Relaxed crystal structures

MgNb3Ru4 (Im-3m), relaxed in r2SCAN:
{"group": "Im-3m", "cell": {"a": 6.271}, "sites": [["Mg", "2a", 0, 0, 0], ["Nb", "6b", 0, 0.5, 0.5], ["Ru", "8c", 0.25, 0.25, 0.25]]}
